Relaxed point defects in InAsTe3 (P21/m)

Each is one defect in a periodic cell, named by the atoms that it adds and removes. Nearby atoms may have rearranged, and its site needn't be the most stable one. Unless it was free, the lattice is the bulk crystal's, which may come from another functional.

Zr in place of one As atom (As9In10Te30Zr, charge +1), loosely relaxed in r2SCAN+rVV10:
50
Lattice="-7.0602 8.3263 0.0307 7.1282 0 -10.2678 -6.9922 -4.1631 -10.2065" pbc="T T T"
Te -3.933 1.024 -18.791
As -2.755 -1.002 -17.415
In 0.638 -3.136 -17.256
In -6.391 0.969 -17.181
Te -1.629 -3.166 -15.365
Te -1.621 0.985 -15.371
Te 1.958 -1.064 -15.296
Te -5.148 -0.998 -15.299
Te -5.13 3.194 -15.266
In -0.504 -1.042 -13.513
In -7.569 3.121 -13.506
In -0.484 3.076 -13.483
Zr -4.151 5.222 -13.44
As -4.139 0.964 -13.296
As 2.974 1.061 -13.346
As -4.088 -3.131 -13.226
Te 4.192 -0.971 -11.938
Te -2.944 3.117 -11.866
Te -6.344 -3.097 -11.785
Te -2.961 -1.031 -11.848
Te -6.384 1.045 -11.821
Te 0.739 1.015 -11.804
Te -10.011 3.129 -11.797
Te -6.444 5.221 -11.75
Te 0.694 5.217 -11.836
Te -0.574 3.078 -8.666
Te -0.541 7.237 -8.672
Te -0.606 -1.056 -8.617
Te -7.628 -1.018 -8.636
Te -3.997 0.984 -8.569
Te 3.097 1.029 -8.639
Te -7.657 3.145 -8.604
Te -3.966 5.174 -8.616
Te -11.056 5.162 -8.519
As -2.821 3.16 -7.159
As -2.813 7.283 -7.209
As -2.844 -1.038 -7.101
As -9.881 3.17 -7.066
In 0.639 1.024 -6.957
In -6.435 1.097 -6.943
In -6.389 5.228 -6.931
Te -1.737 5.168 -5.179
Te -1.752 1.002 -5.126
Te -5.259 3.17 -5.074
Te -5.219 7.332 -5.14
Te -8.859 5.158 -5.046
In -0.559 3.112 -3.333
In -7.549 7.316 -3.291
As -4.173 5.174 -3.011
Te -3.001 3.169 -1.628

Zr in place of one As atom (As9In10Te30Zr, charge +2, atomic moments summing to 0.6 μB), relaxed in r2SCAN+rVV10:
50
Lattice="-7.0602 8.3263 0.0307 7.1282 0 -10.2678 -6.9922 -4.1631 -10.2065" pbc="T T T"
Te -3.934 1.031 -18.803
As -2.759 -1.01 -17.441
In 0.635 -3.132 -17.282
In -6.374 0.981 -17.161
Te -1.609 -3.164 -15.37
Te -1.614 0.965 -15.37
Te 1.986 -1.061 -15.295
Te -5.144 -0.992 -15.296
Te -5.124 3.199 -15.251
In -0.491 -1.05 -13.497
In -7.575 3.117 -13.491
In -0.514 3.057 -13.5
Zr -4.125 5.222 -13.418
As -4.15 0.941 -13.317
As 2.961 1.087 -13.323
As -4.089 -3.127 -13.169
Te 4.183 -0.953 -11.915
Te -6.352 -3.086 -11.762
Te -2.953 -1.032 -11.835
Te -6.381 1.044 -11.823
Te 0.727 1.027 -11.801
Te -10.024 3.133 -11.774
Te -2.953 3.105 -11.842
Te 0.674 5.203 -11.849
Te -6.445 5.209 -11.748
Te 3.087 1.03 -8.66
Te -0.57 3.096 -8.659
Te -0.532 7.229 -8.69
Te -0.596 -1.062 -8.644
Te -7.625 -1.01 -8.642
Te -3.996 0.987 -8.582
Te -7.642 3.14 -8.602
Te -3.967 5.173 -8.625
Te -11.06 5.151 -8.531
As -2.844 -1.045 -7.164
As -2.809 7.284 -7.246
As -9.867 3.155 -7.064
As -2.815 3.178 -7.144
In 0.626 1.018 -6.979
In -6.424 1.095 -6.939
In -6.387 5.23 -6.93
Te -1.743 5.175 -5.179
Te -1.75 0.996 -5.117
Te -5.256 3.171 -5.062
Te -5.228 7.338 -5.148
Te -8.872 5.15 -5.039
In -0.566 3.112 -3.343
In -7.546 7.331 -3.265
As -4.188 5.163 -3.019
Te -3 3.187 -1.619

Zr in place of one As atom (As9In10Te30Zr, charge +2, atomic moments summing to 0.7 μB), relaxed in HSE06:
50
Lattice="-7.0602 8.3263 0.0307 7.1282 0 -10.2678 -6.9922 -4.1631 -10.2065" pbc="T T T"
Te -3.897 1.03 -18.754
As -2.739 -1.016 -17.42
In 0.633 -3.133 -17.261
In -6.376 0.952 -17.162
Te -1.607 -3.17 -15.364
Te -1.603 0.955 -15.369
Te 2.016 -1.057 -15.286
Te -5.15 -0.988 -15.3
Te -5.118 3.2 -15.257
In -0.496 -1.058 -13.492
In -7.575 3.142 -13.489
In -0.535 3.051 -13.507
Zr -4.12 5.21 -13.44
As -4.151 0.94 -13.324
As 2.963 1.082 -13.314
As -4.1 -3.135 -13.181
Te -2.991 -1.041 -11.865
Te 4.159 -0.948 -11.946
Te -6.378 1.051 -11.872
Te -2.986 3.092 -11.853
Te 0.669 5.201 -11.892
Te -6.346 -3.075 -11.786
Te 0.743 1.022 -11.83
Te -10.057 3.124 -11.812
Te -6.429 5.213 -11.776
Te -0.535 7.225 -8.658
Te -0.611 -1.071 -8.629
Te -7.627 -1.002 -8.613
Te 3.12 1.033 -8.623
Te -0.583 3.073 -8.631
Te -7.666 3.169 -8.574
Te -3.918 5.173 -8.611
Te -3.97 0.985 -8.55
Te -11.048 5.157 -8.478
As -2.828 -1.037 -7.157
As -2.797 7.287 -7.232
As -2.801 3.182 -7.129
In 0.626 1.004 -6.974
As -9.86 3.162 -7.046
In -6.432 1.115 -6.945
In -6.348 5.23 -6.941
Te -1.741 5.172 -5.177
Te -5.249 7.339 -5.16
Te -1.744 0.994 -5.119
Te -5.272 3.176 -5.078
Te -8.9 5.147 -5.029
In -0.573 3.115 -3.356
In -7.555 7.347 -3.267
As -4.206 5.166 -3.04
Te -3.029 3.195 -1.657

Zr in place of one As atom (As9In10Te30Zr, charge +1), relaxed in HSE06:
50
Lattice="-7.0602 8.3263 0.0307 7.1282 0 -10.2678 -6.9922 -4.1631 -10.2065" pbc="T T T"
Te -3.902 1.02 -18.747
As -2.742 -1.007 -17.395
In 0.631 -3.138 -17.238
In -6.397 0.94 -17.186
Te -1.617 -3.174 -15.364
Te -1.61 0.971 -15.37
Te 1.985 -1.05 -15.291
Te -5.158 -0.995 -15.312
Te -5.119 3.187 -15.275
In -0.503 -1.054 -13.512
In -7.567 3.141 -13.507
In -0.5 3.07 -13.49
Zr -4.157 5.213 -13.463
As -4.133 0.972 -13.303
As 2.972 1.051 -13.34
As -4.098 -3.137 -13.237
Te 4.172 -0.963 -11.972
Te -2.996 -1.041 -11.88
Te -6.373 1.061 -11.868
Te -2.972 3.097 -11.876
Te 0.691 5.217 -11.882
Te -6.337 -3.089 -11.818
Te 0.755 1.006 -11.84
Te -10.042 3.124 -11.835
Te -6.434 5.219 -11.775
Te -0.617 -1.06 -8.589
Te -7.63 -1.006 -8.597
Te 3.124 1.031 -8.597
Te -0.587 3.05 -8.638
Te -7.677 3.177 -8.582
Te -3.919 5.174 -8.597
Te -0.547 7.233 -8.642
Te -3.973 0.982 -8.53
Te -11.05 5.169 -8.458
As -2.804 7.289 -7.195
As -2.825 -1.024 -7.089
As -9.873 3.173 -7.051
As -2.808 3.162 -7.144
In 0.64 1.017 -6.937
In -6.447 1.125 -6.947
In -6.358 5.229 -6.933
Te -1.731 5.166 -5.174
Te -1.749 0.999 -5.128
Te -5.277 3.173 -5.089
Te -5.234 7.329 -5.149
Te -8.893 5.149 -5.033
In -0.559 3.119 -3.347
In -7.557 7.328 -3.303
As -4.185 5.181 -3.032
Te -3.026 3.177 -1.671

Zr in place of one As atom (As9In10Te30Zr, atomic moments summing to 0.6 μB), relaxed in HSE06:
50
Lattice="-7.0602 8.3263 0.0307 7.1282 0 -10.2678 -6.9922 -4.1631 -10.2065" pbc="T T T"
Te -3.901 1.035 -18.752
As -2.735 -1.022 -17.388
In 0.647 -3.145 -17.218
In -6.393 0.948 -17.195
Te -1.72 -3.16 -15.336
Te 1.969 -1.084 -15.3
Te -5.174 -1.007 -15.338
Te -1.622 0.962 -15.338
Te -5.14 3.23 -15.291
In -0.516 -1.073 -13.513
In -0.49 3.065 -13.482
In -7.57 3.181 -13.528
Zr -4.119 5.22 -13.429
As -4.097 -3.115 -13.275
As -4.12 1.044 -13.265
As 2.976 1.032 -13.34
Te -3.022 -1.046 -11.876
Te 4.174 -0.957 -11.942
Te -6.391 1.094 -11.874
Te -10.049 3.146 -11.854
Te 0.705 5.215 -11.865
Te -6.353 -3.075 -11.802
Te 0.763 0.998 -11.833
Te -2.965 3.073 -11.84
Te -6.431 5.22 -11.767
Te -0.596 -1.056 -8.587
Te -7.63 -1.011 -8.593
Te 3.124 1.034 -8.595
Te -7.658 3.144 -8.583
Te -0.588 3.053 -8.65
Te -3.921 5.16 -8.601
Te -0.563 7.23 -8.65
Te -3.976 0.96 -8.544
Te -11.002 5.155 -8.53
As -2.802 7.273 -7.189
As -2.824 -1.046 -7.128
As -9.881 3.178 -7.079
As -2.801 3.157 -7.139
In 0.649 1.036 -6.914
In -6.445 1.105 -6.922
In -6.351 5.208 -6.938
Te -1.741 5.165 -5.195
Te -5.247 7.308 -5.15
Te -1.757 0.993 -5.128
Te -5.269 3.17 -5.096
Te -8.867 5.142 -5.013
In -0.544 3.116 -3.346
In -7.552 7.336 -3.282
As -4.182 5.201 -3.045
Te -3.019 3.19 -1.688
